Relaxed structures: Pm-3m ScPd3(110) on C2/m TaAs2(20-1)

5 cells of ScPd3(110) on 5 of TaAs2(20-1), with [1-1-1] along [112]; the film is strained by +3.7% and +0.4% in the plane and −1.1% along its normal. The learned potential PET-MAD placed the film on the substrate, for up to three pairs of terminations. DFT then relaxed up to 6 Å on each side of the interface, with the rest of the substrate held and the rest of the film rigid, and the same atoms of each slab alone.

The interface (60 As, 75 Pd, 25 Sc and 30 Ta atoms), relaxed in r2SCAN+rVV10:
190
Lattice="1.7031 6.8015 0 -15.3275 6.8015 0 0 0 40.32" pbc="T T F"
As -13.624 6.137 7.147
As -10.217 6.137 7.147
As -6.811 6.137 7.147
As -3.405 6.137 7.147
As 0.001 6.137 7.147
As -3.405 2.377 7.351
As 0.001 2.377 7.351
As -11.92 9.179 7.351
As -8.514 9.179 7.351
As -5.108 9.179 7.351
Ta -8.518 4.26 8.033
Ta -5.112 4.26 8.033
Ta -1.706 4.26 8.033
Ta -13.627 11.062 8.033
Ta -10.221 11.062 8.033
Ta 0 0.27 9.065
Ta -11.922 7.072 9.065
Ta -8.516 7.072 9.065
Ta -5.11 7.071 9.065
Ta -1.704 7.072 9.065
As -1.705 2.209 9.668
As -13.627 9.011 9.668
As -10.22 9.011 9.668
As -6.814 9.011 9.668
As -3.408 9.011 9.668
As -10.217 5.11 9.93
As -6.811 5.11 9.93
As -3.405 5.11 9.93
As 0.001 5.11 9.93
As -11.921 11.911 9.93
As 0 0.003 11.791
As -11.921 6.805 11.791
As -8.515 6.805 11.791
As -5.109 6.805 11.791
As -1.703 6.805 11.791
As -5.109 2.894 12.011
As -1.703 2.894 12.011
As -13.624 9.696 12.011
As -10.218 9.696 12.011
As -6.812 9.696 12.011
Ta -10.218 4.845 12.612
Ta -6.812 4.845 12.612
Ta -3.406 4.845 12.612
Ta 0 4.845 12.612
Ta -11.921 11.646 12.612
Ta -1.703 0.843 13.714
Ta -13.624 7.644 13.714
Ta -10.218 7.644 13.714
Ta -6.812 7.644 13.714
Ta -3.406 7.644 13.714
As -3.406 2.794 14.314
As 0 2.794 14.314
As -11.921 9.595 14.314
As -8.515 9.595 14.314
As -5.109 9.595 14.314
As -11.919 5.684 14.505
As -8.516 5.69 14.524
As -5.11 5.696 14.542
As -13.625 12.494 14.545
As -1.703 5.694 14.555
As -13.609 7.395 16.413
As -10.194 7.387 16.411
As -6.8 7.392 16.42
As -3.377 7.362 16.427
As -0.002 7.361 16.451
As -6.799 3.48 16.632
As -8.483 10.271 16.634
As -3.4 3.493 16.709
As -0.009 3.479 16.716
As -11.914 10.267 16.694
Ta -11.886 5.418 17.169
Ta -8.48 5.419 17.223
Ta -1.693 5.415 17.326
Ta -5.115 5.452 17.274
Ta -13.611 12.204 17.283
Ta 0.042 1.436 18.336
Ta -11.857 8.223 18.343
Ta -8.527 8.227 18.319
Ta -5.119 8.234 18.291
Ta -1.724 8.228 18.35
As -5.194 3.356 18.897
As -6.825 10.108 18.943
As -10.112 10.182 18.928
As -13.53 6.318 18.992
As -10.185 6.161 19.062
As -1.757 3.286 19.178
As -6.852 6.379 19.214
As -3.393 6.406 19.245
As 0.063 6.358 19.193
As -13.49 10.133 19.321
Pd 0.431 1.781 20.95
Pd -0.474 4.484 20.926
Pd -9.111 4.676 20.9
Pd -5.199 5.706 20.884
Pd -6.391 8.528 20.858
Pd -11.418 9.91 20.912
Pd -4.107 3.058 20.975
Pd -1.576 7.134 20.981
Pd -10.192 7.484 20.979
Pd -12.217 12.651 21.207
Pd -6.7 3.768 22.181
Pd -8.761 9.392 22.247
Sc -11.489 5.22 22.29
Pd -2.931 5.159 22.347
Sc -7.713 6.575 22.299
Pd 0.749 6.577 22.31
Sc -3.981 7.892 22.27
Sc -1.872 2.437 22.378
Pd -12.562 7.894 22.367
Sc -13.597 10.608 22.427
Pd -9.05 4.547 23.644
Pd -5.372 5.852 23.631
Pd -6.381 8.594 23.626
Pd -11.149 9.974 23.641
Pd 0.426 1.772 23.718
Pd -4.342 3.142 23.667
Pd -0.589 4.525 23.691
Pd -10.086 7.249 23.659
Pd -1.625 7.251 23.699
Pd -12.198 12.663 23.791
Sc -6.714 3.829 25.02
Pd -11.461 5.199 25.026
Pd -7.719 6.568 25.046
Pd -4.012 7.913 25.032
Sc -8.75 9.296 25.024
Pd -1.955 2.483 25.07
Sc -2.987 5.195 25.061
Sc 0.753 6.555 25.081
Sc -12.471 7.921 25.073
Pd -13.528 10.614 25.092
Pd 0.44 1.796 26.433
Pd -4.329 3.156 26.433
Pd -9.097 4.516 26.433
Pd -0.582 4.516 26.433
Pd -5.351 5.877 26.433
Pd -10.119 7.237 26.433
Pd -1.604 7.237 26.433
Pd -6.372 8.597 26.433
Pd -11.141 9.958 26.433
Pd -12.163 12.678 26.433
Sc -1.945 2.476 27.82
Pd -6.713 3.836 27.82
Sc -11.482 5.197 27.82
Pd -2.966 5.197 27.82
Sc -7.735 6.557 27.82
Pd 0.78 6.557 27.82
Pd -12.503 7.917 27.82
Sc -3.988 7.917 27.82
Pd -8.757 9.278 27.82
Sc -13.525 10.638 27.82
Pd 0.442 1.791 29.199
Pd -4.332 3.163 29.2
Pd -9.095 4.512 29.199
Pd -0.586 4.523 29.2
Pd -5.349 5.872 29.199
Pd -10.123 7.244 29.2
Pd -1.602 7.232 29.199
Pd -6.376 8.604 29.2
Pd -11.139 9.953 29.199
Pd -12.166 12.685 29.2
Pd -1.945 2.48 30.566
Sc -6.717 3.839 30.56
Pd -11.483 5.2 30.566
Sc -2.971 5.199 30.56
Pd -7.736 6.561 30.566
Sc 0.776 6.559 30.56
Sc -12.508 7.919 30.56
Pd -3.989 7.921 30.566
Sc -8.761 9.28 30.56
Pd -13.526 10.642 30.566
Pd 0.432 1.824 32.033
Pd -4.323 3.135 32.034
Pd -9.105 4.544 32.033
Pd -0.577 4.496 32.034
Pd -5.358 5.904 32.033
Pd -10.114 7.216 32.034
Pd -1.611 7.265 32.033
Pd -6.367 8.577 32.034
Pd -11.148 9.985 32.033
Pd -12.157 12.658 32.034
Sc -1.947 2.485 33.132
Sc -11.484 5.205 33.132
Sc -7.737 6.566 33.132
Sc -3.99 7.926 33.132
Sc -13.527 10.646 33.132
Pd -6.712 3.839 33.2
Pd -2.966 5.199 33.2
Pd 0.781 6.559 33.2
Pd -12.503 7.92 33.2
Pd -8.756 9.28 33.2

The strained slab of Pm-3m ScPd3(110) alone (75 Pd and 25 Sc atoms), relaxed in r2SCAN+rVV10:
100
Lattice="1.7031 6.8015 0 -15.3275 6.8015 0 0 0 25.6" pbc="T T F"
Pd -4.282 3.128 6.707
Pd -0.535 4.489 6.707
Pd -9.053 4.563 6.707
Pd -5.308 5.923 6.707
Pd -10.072 7.21 6.707
Pd -1.558 7.284 6.707
Pd -14.844 8.644 6.707
Pd -6.325 8.569 6.707
Pd -11.097 10.005 6.707
Pd -12.115 12.651 6.707
Sc -1.9 2.486 7.965
Pd -6.668 3.845 7.997
Sc -11.437 5.206 7.965
Pd -2.921 5.206 7.995
Sc -7.69 6.567 7.965
Pd 0.827 6.565 7.997
Pd -12.458 7.927 7.996
Sc -3.943 7.926 7.966
Pd -8.711 9.287 7.996
Sc -13.48 10.647 7.965
Pd -4.281 3.168 9.376
Pd -9.053 4.522 9.376
Pd -0.535 4.527 9.376
Pd -5.306 5.883 9.376
Pd -10.072 7.248 9.376
Pd -1.559 7.243 9.376
Pd -14.843 8.603 9.376
Pd -6.325 8.608 9.376
Pd -11.096 9.964 9.376
Pd -12.115 12.689 9.376
Sc -6.667 3.844 10.723
Sc -2.92 5.204 10.723
Sc 0.827 6.564 10.723
Sc -12.458 7.925 10.723
Sc -8.711 9.285 10.723
Pd -1.898 2.483 10.754
Pd -11.435 5.205 10.754
Pd -7.689 6.564 10.754
Pd -3.942 7.925 10.753
Pd -13.479 10.646 10.753
Pd -4.282 3.163 12.118
Pd -9.051 4.523 12.118
Pd -0.536 4.523 12.118
Pd -5.304 5.884 12.118
Pd -10.073 7.244 12.118
Pd -1.557 7.244 12.118
Pd -14.841 8.604 12.118
Pd -6.326 8.604 12.118
Pd -11.095 9.964 12.118
Pd -12.116 12.685 12.118
Sc -1.898 2.483 13.505
Pd -6.666 3.843 13.505
Sc -11.435 5.204 13.505
Pd -2.92 5.204 13.505
Sc -7.688 6.564 13.505
Pd 0.827 6.564 13.505
Pd -12.457 7.924 13.505
Sc -3.942 7.924 13.505
Pd -8.71 9.284 13.505
Sc -13.479 10.645 13.505
Pd -4.286 3.17 14.885
Pd -9.049 4.518 14.884
Pd -0.539 4.53 14.885
Pd -5.302 5.879 14.884
Pd -1.555 7.239 14.884
Pd -10.076 7.251 14.885
Pd -14.839 8.599 14.884
Pd -6.329 8.611 14.885
Pd -11.093 9.96 14.884
Pd -12.12 12.692 14.885
Sc -6.671 3.845 16.245
Sc -2.924 5.206 16.245
Sc 0.823 6.566 16.245
Sc -12.461 7.926 16.245
Sc -8.714 9.287 16.245
Pd -1.899 2.487 16.252
Pd -11.436 5.207 16.252
Pd -7.689 6.568 16.252
Pd -3.942 7.928 16.252
Pd -13.48 10.649 16.252
Pd -4.277 3.142 17.719
Pd -0.53 4.503 17.719
Pd -9.058 4.551 17.718
Pd -5.311 5.911 17.718
Pd -10.067 7.223 17.719
Pd -1.565 7.272 17.718
Pd -14.848 8.632 17.718
Pd -6.32 8.583 17.719
Pd -11.102 9.992 17.718
Pd -12.111 12.664 17.719
Sc -1.9 2.491 18.817
Sc -11.437 5.212 18.817
Sc -7.69 6.572 18.817
Sc -3.944 7.933 18.817
Sc -13.481 10.653 18.817
Pd -6.666 3.846 18.885
Pd -2.919 5.206 18.885
Pd 0.828 6.566 18.885
Pd -12.456 7.927 18.885
Pd -8.709 9.287 18.885

The interface (60 As, 75 Pd, 25 Sc and 30 Ta atoms), relaxed in r2SCAN+rVV10:
190
Lattice="1.7031 6.8015 0 -15.3275 6.8015 0 0 0 40.32" pbc="T T F"
As -13.624 6.137 7.064
As -10.217 6.137 7.064
As -6.811 6.137 7.064
As -3.405 6.137 7.064
As 0.001 6.137 7.064
As -3.405 2.377 7.268
As 0.001 2.377 7.268
As -11.92 9.179 7.268
As -8.514 9.179 7.268
As -5.108 9.179 7.268
Ta -8.518 4.26 7.95
Ta -5.112 4.26 7.95
Ta -1.706 4.26 7.95
Ta -13.627 11.062 7.95
Ta -10.221 11.062 7.95
Ta 0 0.27 8.982
Ta -11.922 7.072 8.982
Ta -8.516 7.072 8.982
Ta -5.11 7.071 8.982
Ta -1.704 7.072 8.982
As -1.705 2.209 9.586
As -13.627 9.011 9.586
As -10.22 9.011 9.586
As -6.814 9.011 9.586
As -3.408 9.011 9.586
As -10.217 5.11 9.847
As -6.811 5.11 9.847
As -3.405 5.11 9.847
As 0.001 5.11 9.847
As -11.921 11.911 9.847
As 0 0.003 11.709
As -11.921 6.805 11.709
As -8.515 6.805 11.709
As -5.109 6.805 11.709
As -1.703 6.805 11.709
As -5.109 2.894 11.928
As -1.703 2.894 11.928
As -13.624 9.696 11.928
As -10.218 9.696 11.928
As -6.812 9.696 11.928
Ta -10.218 4.845 12.529
Ta -6.812 4.845 12.529
Ta -3.406 4.845 12.529
Ta 0 4.845 12.529
Ta -11.921 11.646 12.529
Ta -1.703 0.843 13.631
Ta -13.624 7.644 13.631
Ta -10.218 7.644 13.631
Ta -6.812 7.644 13.631
Ta -3.406 7.644 13.631
As -3.406 2.794 14.231
As 0 2.794 14.231
As -11.921 9.595 14.231
As -8.515 9.595 14.231
As -5.109 9.595 14.231
As -8.514 5.686 14.434
As -5.109 5.69 14.447
As -11.923 5.697 14.466
As -1.707 5.691 14.458
As -13.63 12.49 14.464
As -13.619 7.342 16.347
As 0.009 7.331 16.315
As -10.22 7.398 16.337
As -6.799 7.368 16.309
As -3.404 7.353 16.331
As -6.801 3.456 16.561
As -3.402 3.453 16.56
As -0.018 3.466 16.591
As -11.929 10.31 16.605
As -8.521 10.268 16.593
Ta -8.517 5.409 17.122
Ta -11.915 5.398 17.23
Ta -5.089 5.393 17.155
Ta -1.706 5.398 17.2
Ta -13.639 12.191 17.219
Ta -0.02 1.382 18.204
Ta -8.474 8.229 18.244
Ta -5.124 8.197 18.23
Ta -1.715 8.167 18.214
Ta -11.904 8.263 18.183
As -5.058 3.191 18.909
As -1.774 3.25 18.929
As -6.835 6.207 18.948
As -6.712 10.174 18.916
As -10.188 6.385 19.036
As -13.74 10.072 19.024
As -0.005 6.316 19.11
As -3.485 6.279 19.162
As -13.491 6.358 19.167
As -10.092 10.06 19.449
Pd -0.422 2.648 20.847
Pd -3.028 8.239 20.808
Pd -12.282 10.605 20.862
Sc -1.721 5.249 20.976
Sc -5.786 4.282 21.144
Pd -10.518 5.167 21.082
Pd -6.58 7.019 21.128
Sc -11.392 7.915 21.144
Sc -7.715 9.457 21.229
Sc -13.524 13.499 21.151
Pd -3.191 3.324 22.206
Pd -4.156 6.122 22.231
Pd -0.567 7.479 22.205
Pd -12.854 5.943 22.33
Pd -9.069 7.322 22.332
Pd 0.635 4.636 22.357
Pd -8.038 4.763 22.368
Pd -13.721 8.705 22.368
Pd -5.218 8.905 22.389
Pd -10.077 10.013 22.397
Pd -1.818 5.355 23.63
Pd -5.529 4.057 23.725
Pd -15.166 6.735 23.75
Sc -0.857 2.632 23.761
Pd -11.415 8.017 23.777
Sc -2.85 8.114 23.752
Pd -7.643 9.419 23.783
Sc -12.42 10.76 23.821
Sc -10.408 5.332 23.851
Sc -6.572 6.722 23.853
Pd -3.192 3.336 25.067
Pd -7.968 4.662 25.112
Pd 0.512 4.681 25.114
Pd -12.778 6.015 25.107
Pd -4.176 6.057 25.067
Pd -8.997 7.382 25.103
Pd -0.503 7.39 25.062
Pd -13.782 8.746 25.124
Pd -5.224 8.788 25.121
Pd -10.037 10.082 25.125
Pd -0.825 2.632 26.496
Sc -5.594 3.993 26.496
Pd -10.362 5.353 26.496
Sc -1.847 5.353 26.496
Pd -6.616 6.713 26.496
Sc -11.384 8.073 26.496
Pd -2.869 8.073 26.496
Sc -7.638 9.434 26.496
Pd -12.406 10.794 26.496
Sc -13.428 13.515 26.496
Pd -3.21 3.312 27.883
Pd -7.978 4.673 27.883
Pd 0.537 4.673 27.883
Pd -12.747 6.033 27.883
Pd -4.231 6.033 27.883
Pd -9 7.393 27.883
Pd -0.485 7.393 27.883
Pd -13.769 8.754 27.883
Pd -5.253 8.754 27.883
Pd -10.022 10.114 27.883
Pd -5.594 3.995 29.241
Pd -1.847 5.356 29.241
Pd -15.131 6.716 29.241
Pd -11.384 8.076 29.241
Pd -7.638 9.437 29.241
Sc -0.824 2.636 29.269
Sc -10.362 5.357 29.269
Sc -6.615 6.717 29.269
Sc -2.868 8.077 29.269
Sc -12.405 10.798 29.269
Pd -3.211 3.317 30.602
Pd -7.976 4.674 30.601
Pd 0.535 4.677 30.602
Pd -12.748 6.037 30.602
Pd -4.229 6.035 30.601
Pd -9.002 7.398 30.602
Pd -0.483 7.395 30.601
Pd -13.767 8.755 30.601
Pd -5.255 8.758 30.602
Pd -10.02 10.116 30.601
Pd -0.822 2.637 31.98
Sc -5.594 3.999 32.04
Pd -10.36 5.358 31.98
Sc -1.847 5.36 32.04
Sc -15.131 6.72 32.04
Pd -6.613 6.718 31.98
Sc -11.384 8.08 32.04
Pd -2.866 8.078 31.98
Sc -7.638 9.441 32.04
Pd -12.403 10.799 31.98
Pd -3.216 3.348 33.284
Pd -7.973 4.647 33.283
Pd 0.531 4.708 33.284
Pd -4.226 6.008 33.283
Pd -12.753 6.068 33.284
Pd -9.006 7.429 33.284
Pd -0.479 7.368 33.283
Pd -13.763 8.728 33.283
Pd -5.26 8.789 33.284
Pd -10.016 10.089 33.283

The strained slab of Pm-3m ScPd3(110) alone (75 Pd and 25 Sc atoms), relaxed in r2SCAN+rVV10:
100
Lattice="1.7031 6.8015 0 -15.3275 6.8015 0 0 0 25.6" pbc="T T F"
Pd -0.818 2.611 6.713
Pd -10.355 5.332 6.713
Pd -6.608 6.692 6.713
Pd -2.861 8.052 6.713
Pd -12.399 10.773 6.713
Sc -5.587 3.973 6.78
Sc -1.84 5.333 6.78
Sc -11.377 8.054 6.78
Sc -7.631 9.414 6.78
Sc -13.421 13.495 6.78
Pd -3.208 3.315 7.863
Pd -7.966 4.628 7.864
Pd 0.539 4.675 7.863
Pd -12.745 6.035 7.863
Pd -4.219 5.989 7.864
Pd -0.472 7.349 7.864
Pd -8.998 7.396 7.863
Pd -13.756 8.709 7.864
Pd -5.251 8.756 7.863
Pd -10.009 10.07 7.864
Pd -5.586 3.971 9.339
Pd -1.84 5.331 9.339
Pd -11.377 8.051 9.339
Pd -7.63 9.412 9.339
Pd -13.42 13.493 9.339
Sc -0.818 2.611 9.362
Sc -10.355 5.331 9.362
Sc -6.608 6.691 9.362
Sc -2.862 8.052 9.362
Sc -12.399 10.772 9.362
Pd -3.204 3.288 10.704
Pd 0.543 4.648 10.704
Pd -7.968 4.652 10.704
Pd -12.741 6.008 10.704
Pd -4.222 6.012 10.704
Pd -8.994 7.369 10.704
Pd -0.475 7.373 10.704
Pd -13.759 8.733 10.704
Pd -5.247 8.729 10.704
Pd -10.012 10.093 10.704
Pd -0.817 2.609 12.096
Sc -5.586 3.969 12.096
Pd -10.354 5.329 12.096
Sc -1.839 5.329 12.096
Pd -6.607 6.69 12.096
Sc -11.376 8.05 12.096
Pd -2.861 8.05 12.096
Sc -7.629 9.41 12.096
Pd -12.398 10.771 12.096
Sc -13.42 13.491 12.096
Pd -3.201 3.289 13.483
Pd -7.97 4.649 13.483
Pd 0.545 4.649 13.483
Pd -12.739 6.01 13.483
Pd -4.223 6.01 13.483
Pd -8.992 7.37 13.483
Pd -0.476 7.37 13.483
Pd -13.76 8.73 13.483
Pd -5.245 8.73 13.483
Pd -10.014 10.09 13.483
Pd -5.586 3.972 14.841
Pd -1.839 5.332 14.841
Pd -11.376 8.053 14.841
Pd -7.63 9.413 14.841
Pd -13.42 13.494 14.841
Sc -0.816 2.612 14.869
Sc -10.353 5.333 14.869
Sc -6.607 6.693 14.869
Sc -2.86 8.054 14.869
Sc -12.397 10.774 14.869
Pd -3.203 3.293 16.201
Pd -7.968 4.651 16.2
Pd 0.543 4.654 16.201
Pd -12.74 6.014 16.201
Pd -4.221 6.011 16.2
Pd -8.994 7.374 16.201
Pd -0.474 7.372 16.2
Pd -13.758 8.732 16.2
Pd -5.247 8.735 16.201
Pd -10.012 10.092 16.2
Pd -0.814 2.614 17.58
Sc -5.586 3.976 17.64
Pd -10.351 5.334 17.58
Sc -1.839 5.336 17.64
Pd -6.605 6.694 17.58
Sc -11.376 8.057 17.64
Pd -2.858 8.055 17.58
Sc -7.629 9.417 17.64
Pd -12.395 10.775 17.58
Sc -13.42 13.498 17.64
Pd -3.208 3.324 18.883
Pd -7.964 4.624 18.883
Pd 0.539 4.685 18.883
Pd -12.745 6.045 18.883
Pd -4.218 5.984 18.883
Pd -0.471 7.345 18.883
Pd -8.998 7.405 18.883
Pd -13.755 8.705 18.883
Pd -5.251 8.765 18.883
Pd -10.008 10.065 18.883

The interface (60 As, 75 Pd, 25 Sc and 30 Ta atoms), relaxed in r2SCAN+rVV10:
190
Lattice="1.7031 6.8015 0 -15.3275 6.8015 0 0 0 40.32" pbc="T T F"
As -13.624 6.137 6.818
As -10.217 6.137 6.818
As -6.811 6.137 6.818
As -3.405 6.137 6.818
As 0.001 6.137 6.818
As -3.405 2.377 7.022
As 0.001 2.377 7.022
As -11.92 9.179 7.022
As -8.514 9.179 7.022
As -5.108 9.179 7.022
Ta -8.518 4.26 7.704
Ta -5.112 4.26 7.704
Ta -1.706 4.26 7.704
Ta -13.627 11.062 7.704
Ta -10.221 11.062 7.704
Ta 0 0.27 8.737
Ta -11.922 7.072 8.737
Ta -8.516 7.072 8.737
Ta -5.11 7.071 8.737
Ta -1.704 7.072 8.737
As -1.705 2.209 9.34
As -13.627 9.011 9.34
As -10.22 9.011 9.34
As -6.814 9.011 9.34
As -3.408 9.011 9.34
As -10.217 5.11 9.601
As -6.811 5.11 9.601
As -3.405 5.11 9.601
As 0.001 5.11 9.601
As -11.921 11.911 9.601
As 0 0.003 11.463
As -11.921 6.805 11.463
As -8.515 6.805 11.463
As -5.109 6.805 11.463
As -1.703 6.805 11.463
As -5.109 2.894 11.683
As -1.703 2.894 11.683
As -13.624 9.696 11.683
As -10.218 9.696 11.683
As -6.812 9.696 11.683
Ta -10.218 4.845 12.283
Ta -6.812 4.845 12.283
Ta -3.406 4.845 12.283
Ta 0 4.845 12.283
Ta -11.921 11.646 12.283
Ta -1.703 0.843 13.385
Ta -13.624 7.644 13.385
Ta -10.218 7.644 13.385
Ta -6.812 7.644 13.385
Ta -3.406 7.644 13.385
As -3.406 2.794 13.986
As 0 2.794 13.986
As -11.921 9.595 13.986
As -8.515 9.595 13.986
As -5.109 9.595 13.986
As -11.92 5.701 14.195
As -8.529 5.688 14.199
As -5.117 5.694 14.208
As -1.704 5.689 14.2
As -13.613 12.503 14.25
As -3.418 7.348 16.035
As -6.832 7.341 16.05
As -10.2 7.399 16.096
As 0.032 7.33 16.197
As -13.619 7.412 16.157
As -6.813 3.49 16.297
As -3.389 3.498 16.31
As -11.864 10.29 16.329
As 0.042 3.49 16.363
As -8.586 10.258 16.375
Ta -8.536 5.409 16.904
Ta -5.119 5.404 16.936
Ta -1.736 5.433 16.885
Ta -11.919 5.49 16.883
Ta -13.493 12.161 17.038
Ta -5.105 8.193 17.854
Ta -1.772 8.253 17.93
Ta -0.06 1.422 18.049
Ta -8.548 8.146 18.037
Ta -11.805 8.313 18.052
As -1.666 3.446 18.606
As -6.913 10.04 18.582
As -5.166 3.311 18.709
As -10.343 6.182 18.833
As -6.797 6.331 18.792
As -3.368 6.326 18.857
As -13.675 10.093 18.865
Pd -11.273 11.101 19.03
As -13.566 6.678 19.144
Pd 0.127 4.973 19.751
As -0.295 7.367 19.897
As -10.147 9.181 19.985
Pd -8.461 5.07 20.148
Pd -3.367 2.901 20.307
Pd -5.381 9.078 20.291
Pd -0.696 2.464 20.977
Pd -11.038 5.06 21.011
Pd -12.842 10.516 21.214
Sc -2.225 5.226 21.276
Pd -6.712 6.834 21.252
Pd -3.25 7.815 21.292
Sc -5.785 4.192 21.419
Sc -11.892 7.617 21.365
Sc -7.843 9.38 21.417
Sc -13.501 13.276 21.372
Pd -9.35 7.114 22.498
Pd -0.708 7.32 22.499
Pd -10.382 9.803 22.541
Pd 0.203 4.523 22.597
Pd -8.226 4.547 22.73
Pd -14.048 8.536 22.697
Pd -11.382 12.47 22.74
Pd -3.525 3.236 22.829
Pd -4.512 5.954 22.755
Pd -5.476 8.646 22.854
Sc -1.111 2.497 24.048
Sc -10.642 5.148 24.045
Pd -2.099 5.26 24.007
Pd 1.583 6.536 24.039
Pd -11.687 7.838 24.026
Pd -7.967 9.251 24.027
Pd -5.875 3.888 24.117
Sc -6.936 6.591 24.116
Sc -3.11 7.95 24.122
Sc -12.747 10.57 24.128
Pd -8.298 4.5 25.449
Pd 0.229 4.512 25.409
Pd -9.315 7.226 25.386
Pd -0.761 7.26 25.379
Pd -14.072 8.566 25.446
Pd -10.343 9.94 25.367
Pd -3.477 3.192 25.492
Pd -13.051 5.859 25.451
Pd -4.502 5.895 25.473
Pd -5.559 8.615 25.505
Pd -1.117 2.46 26.818
Sc -5.885 3.82 26.818
Pd -10.654 5.18 26.818
Sc -2.139 5.18 26.818
Pd -6.907 6.541 26.818
Sc 1.608 6.541 26.818
Sc -11.676 7.901 26.818
Pd -3.16 7.901 26.818
Sc -7.929 9.261 26.818
Pd -12.698 10.621 26.818
Pd -3.501 3.14 28.205
Pd -8.27 4.5 28.205
Pd 0.246 4.5 28.205
Pd -13.038 5.861 28.205
Pd -4.523 5.861 28.205
Pd -9.291 7.221 28.205
Pd -0.776 7.221 28.205
Pd -14.06 8.581 28.205
Pd -5.545 8.581 28.205
Pd -10.313 9.941 28.205
Sc -1.117 2.458 29.575
Pd -5.896 3.848 29.577
Sc -10.654 5.179 29.575
Pd -2.149 5.208 29.577
Sc -6.907 6.539 29.575
Pd 1.597 6.569 29.577
Pd -11.686 7.929 29.577
Sc -3.16 7.899 29.575
Pd -7.94 9.289 29.577
Sc -12.698 10.62 29.575
Pd -3.502 3.147 30.912
Pd 0.244 4.507 30.912
Pd -13.039 5.867 30.912
Pd -9.293 7.228 30.912
Pd -5.546 8.588 30.912
Pd -8.264 4.481 31.023
Pd -4.517 5.841 31.023
Pd -0.77 7.202 31.023
Pd -14.054 8.562 31.023
Pd -10.307 9.922 31.023
Pd -1.108 2.443 32.237
Pd -10.645 5.164 32.237
Pd -6.899 6.524 32.237
Pd -3.152 7.884 32.237
Pd -12.689 10.605 32.237
Sc -5.868 3.796 32.293
Sc -2.121 5.156 32.293
Sc 1.626 6.516 32.293
Sc -11.658 7.876 32.293
Sc -7.911 9.237 32.293
Pd -3.491 3.147 33.538
Pd 0.256 4.507 33.538
Pd -13.028 5.868 33.538
Pd -9.281 7.228 33.538
Pd -5.534 8.588 33.538

The strained slab of Pm-3m ScPd3(110) alone (75 Pd and 25 Sc atoms), relaxed in r2SCAN+rVV10:
100
Lattice="1.7031 6.8015 0 -15.3275 6.8015 0 0 0 26.88" pbc="T T F"
Pd -3.526 3.225 6.722
Pd -8.283 4.485 6.708
Pd 0.188 4.595 6.725
Pd -13.133 5.907 6.734
Pd -5.545 8.711 6.694
Pd -1.149 2.483 8.003
Sc -5.926 3.862 7.969
Pd -10.697 5.222 7.978
Sc -2.181 5.209 7.985
Pd -6.926 6.597 7.989
Sc 1.556 6.559 7.991
Pd -3.185 7.924 7.995
Sc -7.847 9.329 8.028
Pd -12.759 10.619 8.01
Sc -11.806 7.898 8.054
Pd -4.541 5.872 9.234
Pd -0.806 7.223 9.236
Pd -9.343 7.296 9.177
Pd -14.108 8.571 9.248
Pd -10.348 9.936 9.194
Pd -3.529 3.157 9.336
Pd 0.203 4.513 9.339
Pd -8.315 4.586 9.348
Pd -13.076 5.853 9.343
Pd -5.558 8.597 9.34
Sc -1.169 2.489 10.705
Pd -5.914 3.867 10.693
Sc -10.691 5.21 10.681
Pd -2.183 5.22 10.688
Sc -6.939 6.583 10.696
Pd 1.56 6.571 10.685
Pd -11.698 7.938 10.674
Sc -3.189 7.928 10.699
Pd -7.985 9.291 10.679
Sc -12.738 10.637 10.704
Pd -9.332 7.25 12.04
Pd -10.35 9.979 12.05
Pd -3.54 3.173 12.078
Pd -8.311 4.53 12.079
Pd 0.206 4.527 12.077
Pd -13.077 5.895 12.075
Pd -4.561 5.897 12.057
Pd -0.814 7.247 12.06
Pd -14.095 8.603 12.06
Pd -5.585 8.624 12.074
Pd -1.154 2.487 13.442
Sc -5.923 3.848 13.442
Pd -10.691 5.208 13.442
Sc -2.176 5.208 13.442
Pd -6.945 6.568 13.442
Sc 1.571 6.568 13.442
Sc -11.713 7.928 13.442
Pd -3.198 7.928 13.442
Sc -7.967 9.289 13.442
Pd -12.735 10.649 13.442
Pd -3.539 3.167 14.829
Pd -8.307 4.528 14.829
Pd 0.208 4.528 14.829
Pd -13.076 5.888 14.829
Pd -4.561 5.888 14.829
Pd -9.329 7.248 14.829
Pd -0.814 7.248 14.829
Pd -14.098 8.609 14.829
Pd -5.582 8.609 14.829
Pd -10.351 9.969 14.829
Sc -1.154 2.486 16.2
Pd -5.934 3.876 16.202
Sc -10.692 5.207 16.2
Pd -2.187 5.236 16.202
Sc -6.945 6.567 16.2
Pd 1.56 6.596 16.202
Sc -3.198 7.927 16.2
Pd -11.724 7.956 16.202
Pd -7.977 9.317 16.202
Sc -12.735 10.648 16.2
Pd -3.54 3.175 17.536
Pd 0.207 4.535 17.536
Pd -13.077 5.895 17.536
Pd -9.33 7.255 17.536
Pd -5.584 8.616 17.536
Pd -8.301 4.509 17.648
Pd -4.555 5.869 17.648
Pd -0.808 7.229 17.648
Pd -14.092 8.59 17.648
Pd -10.345 9.95 17.648
Pd -1.146 2.471 18.862
Sc -5.905 3.823 18.918
Pd -10.683 5.191 18.862
Sc -2.159 5.183 18.918
Sc 1.588 6.544 18.918
Pd -6.936 6.552 18.862
Sc -11.696 7.904 18.918
Pd -3.189 7.912 18.862
Sc -7.949 9.264 18.918
Pd -12.727 10.633 18.862
Pd -3.528 3.175 20.162
Pd 0.219 4.535 20.162
Pd -13.065 5.895 20.162
Pd -9.319 7.255 20.162
Pd -5.572 8.616 20.162
